Relaxed surfaces of Be3As2S2Cs4 (Cccm)

Miller indices refer to the conventional cell with roughly a = 15.7 Å, b = 12.4 Å, c = 5.8 Å. A slab's termination, or an adsorbate's site, needn't be the most stable one. Unless it was free, the lattice is the bulk crystal's, which may come from another functional.

A (100) slab (8 As, 12 Be, 16 Cs and 8 S atoms), relaxed in r2SCAN:
44
Lattice="5.7863 0 0 0 12.7514 0 0 0 30.8039" pbc="T T F"
Cs 2.893 1.5 7.976
Cs 0 11.252 7.976
Cs 0 5.027 9.168
Cs 2.893 7.724 9.168
As 0 1.371 9.9
As 2.893 11.38 9.9
S 2.893 3.9 10.162
S 0 8.851 10.162
Be 1.447 0 11.221
Be 4.34 0 11.221
Be 1.447 2.655 11.221
Be 4.339 2.655 11.221
Be 1.446 10.096 11.221
Be 4.34 10.096 11.221
S 0 3.91 12.289
S 2.893 8.842 12.289
As 2.893 1.376 12.545
As 0 11.375 12.545
Cs 2.893 5.006 13.288
Cs 0 7.745 13.288
Cs 0 1.481 14.437
Cs 2.893 11.271 14.437
Cs 0 4.895 16.366
Cs 2.893 7.856 16.366
Cs 2.893 1.369 17.516
Cs 0 11.382 17.516
As 2.893 5 18.258
As 0 7.752 18.258
S 0 2.466 18.515
S 2.893 10.285 18.515
Be 1.447 3.721 19.583
Be 4.339 3.721 19.583
Be 1.447 6.376 19.583
Be 4.34 6.376 19.583
Be 1.446 9.031 19.583
Be 4.34 9.031 19.583
S 2.893 2.475 20.642
S 0 10.276 20.642
As 0 5.004 20.904
As 2.893 7.747 20.904
Cs 0 1.349 21.636
Cs 2.893 11.403 21.636
Cs 2.893 4.876 22.828
Cs 0 7.875 22.828

A (310) slab (12 As, 18 Be, 24 Cs and 12 S atoms), relaxed in r2SCAN with the first 40 atoms held:
66
Lattice="5.7863 0 0 0 20.7896 0 0 0 33.9594" pbc="T T F"
S 0 11.452 12.531
As 2.893 17.219 12.652
Be 1.447 13.008 13.02
Be 4.34 13.008 13.02
Cs 0 7.482 13.187
Cs 2.893 3.828 13.518
As 0 14.693 13.728
Cs 0 18.019 14.297
S 2.893 6.871 14.482
S 2.893 12.282 14.48
Cs 0 1.133 14.666
As 0 4.46 15.235
Cs 2.893 15.325 15.445
Cs 0 11.671 15.776
Be 1.447 6.145 15.943
Be 4.34 6.145 15.943
As 2.893 1.934 16.311
S 0 7.701 16.432
Cs 2.893 9.059 16.889
Be 1.447 3.711 16.98
Be 4.34 3.711 16.98
Cs 2.893 19.152 17.071
S 0 20.51 17.528
As 2.893 5.487 17.649
Be 1.447 1.276 18.016
Be 4.34 1.276 18.016
Cs 0 16.54 18.183
Cs 2.893 12.886 18.515
As 0 2.962 18.724
Cs 0 6.288 19.294
S 2.893 0.55 19.477
S 2.893 15.929 19.479
Cs 0 10.191 19.662
As 0 13.518 20.232
Cs 2.893 3.593 20.441
Cs 0 20.729 20.773
Be 1.447 15.203 20.94
Be 4.34 15.203 20.94
As 2.893 10.992 21.308
S 0 16.759 21.428
Cs 0 19.189 8.073
Cs 2.893 15.517 8.377
S 2.893 18.573 9.457
Cs 0 12.761 9.571
As 0 16.153 10.202
Be 1.45 17.856 10.908
Be 4.336 17.856 10.908
As 2.893 13.659 11.291
S 0 19.419 11.374
Cs 2.893 0.01 11.919
Be 1.447 15.431 11.957
Be 4.339 15.431 11.957
Cs 2.893 10.006 12.067
Cs 2.893 18.204 21.893
Cs 2.893 7.411 22.04
Be 1.447 12.78 22.003
Be 4.339 12.78 22.003
S 0 8.792 22.586
As 2.893 14.551 22.668
Be 1.45 10.355 23.052
Be 4.336 10.355 23.052
As 0 12.058 23.758
Cs 0 15.45 24.389
S 2.893 9.638 24.503
Cs 2.893 12.694 25.583
Cs 0 9.022 25.886

A (110) slab (8 As, 12 Be, 16 Cs and 8 S atoms), relaxed in r2SCAN:
44
Lattice="5.7863 0 0 0 10.3447 0 0 0 36.7073" pbc="T T F"
Cs 0 6.547 8.028
S 2.893 6.667 9.54
Cs 2.893 3.488 10.013
Cs 2.893 9.766 10.653
S 0 8.305 10.84
Be 1.444 6.701 11.16
Be 4.343 6.701 11.16
As 0 4.87 11.33
Cs 0 1.611 12.342
As 2.893 6.926 12.996
Be 1.449 5.029 13.231
Be 4.338 5.029 13.231
As 2.893 3.134 13.469
Cs 0 8.447 14.079
As 0 5.186 15.137
Be 1.444 3.356 15.301
Be 4.342 3.356 15.301
S 0 1.736 15.61
Cs 2.893 0.284 15.895
Cs 2.893 6.585 16.414
S 2.893 3.402 16.951
Cs 0 8.974 18.261
Cs 0 3.454 18.446
S 2.893 9.027 19.756
Cs 2.893 5.843 20.294
Cs 2.893 1.8 20.812
S 0 0.348 21.098
Be 1.444 9.073 21.406
Be 4.342 9.073 21.406
As 0 7.242 21.57
Cs 0 3.981 22.628
As 2.893 9.294 23.238
Be 1.449 7.4 23.476
Be 4.338 7.4 23.476
As 2.893 5.503 23.711
Cs 0 0.473 24.365
As 0 7.558 25.377
Be 1.444 5.727 25.547
Be 4.343 5.727 25.547
S 0 4.123 25.868
Cs 2.893 2.662 26.054
Cs 2.893 8.941 26.694
S 2.893 5.761 27.168
Cs 0 5.882 28.679

A (010) slab (8 As, 12 Be, 16 Cs and 8 S atoms), relaxed in r2SCAN:
44
Lattice="5.7863 0 0 0 16.2927 0 0 0 32.6677" pbc="T T F"
Cs 2.893 2.086 7.815
Cs 0 14.206 7.815
S 0 1.041 8.913
S 2.893 15.252 8.913
Be 1.447 0 10.155
Be 4.34 0 10.155
Cs 0 3.249 11.275
Cs 2.893 13.044 11.275
As 2.893 1.329 11.442
As 0 14.964 11.442
Be 1.447 0 12.801
Be 4.34 0 12.801
As 0 1.338 14.166
As 2.893 14.954 14.166
Cs 2.893 3.261 14.297
Cs 0 13.031 14.297
Cs 0 6.075 14.887
Cs 2.893 10.217 14.887
Be 1.447 0 15.441
Be 4.34 0 15.441
S 2.893 7.092 15.98
S 0 9.201 15.98
S 2.893 1.055 16.688
S 0 15.238 16.688
Be 1.447 8.146 17.227
Be 4.34 8.146 17.227
Cs 0 2.071 17.781
Cs 2.893 14.222 17.781
Cs 2.893 4.885 18.37
Cs 0 11.408 18.37
As 0 6.808 18.502
As 2.893 9.485 18.502
Be 1.447 8.146 19.867
Be 4.34 8.146 19.867
As 2.893 6.818 21.225
As 0 9.475 21.225
Cs 0 4.898 21.393
Cs 2.893 11.395 21.393
Be 1.447 8.146 22.513
Be 4.34 8.146 22.513
S 0 7.106 23.755
S 2.893 9.187 23.755
Cs 2.893 6.06 24.853
Cs 0 10.233 24.853

A (100) slab (12 As, 18 Be, 24 Cs and 12 S atoms), relaxed in r2SCAN with the first 26 atoms held:
66
Lattice="5.7863 0 0 0 12.7514 0 0 0 38.9502" pbc="T T F"
Cs 0 1.464 14.468
Cs 2.893 11.287 14.468
Cs 0 4.911 16.336
Cs 2.893 7.84 16.336
Cs 2.893 1.42 17.463
Cs 0 11.332 17.463
As 2.893 5.003 18.164
As 0 7.748 18.164
S 0 2.49 18.416
S 2.893 10.262 18.416
Be 1.447 3.73 19.475
Be 4.34 3.73 19.475
Be 1.447 6.376 19.475
Be 4.34 6.376 19.475
Be 1.447 9.021 19.475
Be 4.34 9.021 19.475
S 2.893 2.49 20.534
S 0 10.262 20.534
As 0 5.003 20.787
As 2.893 7.748 20.787
Cs 0 1.42 21.487
Cs 2.893 11.332 21.487
Cs 2.893 4.911 22.614
Cs 0 7.84 22.614
Cs 2.893 1.464 24.483
Cs 0 11.287 24.483
Cs 2.893 1.498 8.004
Cs 0 11.253 8.004
Cs 0 5.03 9.197
Cs 2.893 7.721 9.197
As 0 1.37 9.93
As 2.893 11.381 9.93
S 2.893 3.901 10.187
S 0 8.851 10.187
Be 1.447 0 11.25
Be 4.34 0 11.25
Be 1.446 2.658 11.249
Be 4.341 2.658 11.249
Be 1.447 10.094 11.249
Be 4.339 10.094 11.249
S 0 3.907 12.32
S 2.893 8.844 12.32
As 2.893 1.379 12.573
As 0 11.372 12.573
Cs 2.893 5.006 13.314
Cs 0 7.745 13.314
Cs 0 5.006 25.636
Cs 2.893 7.745 25.636
As 0 1.379 26.378
As 2.893 11.372 26.378
S 2.893 3.907 26.63
S 0 8.844 26.63
Be 1.447 0 27.701
Be 4.34 0 27.701
Be 1.447 2.658 27.701
Be 4.339 2.658 27.701
Be 1.446 10.094 27.701
Be 4.341 10.094 27.701
S 0 3.901 28.763
S 2.893 8.851 28.763
As 2.893 1.37 29.02
As 0 11.381 29.02
Cs 2.893 5.03 29.753
Cs 0 7.721 29.753
Cs 0 1.498 30.946
Cs 2.893 11.253 30.946
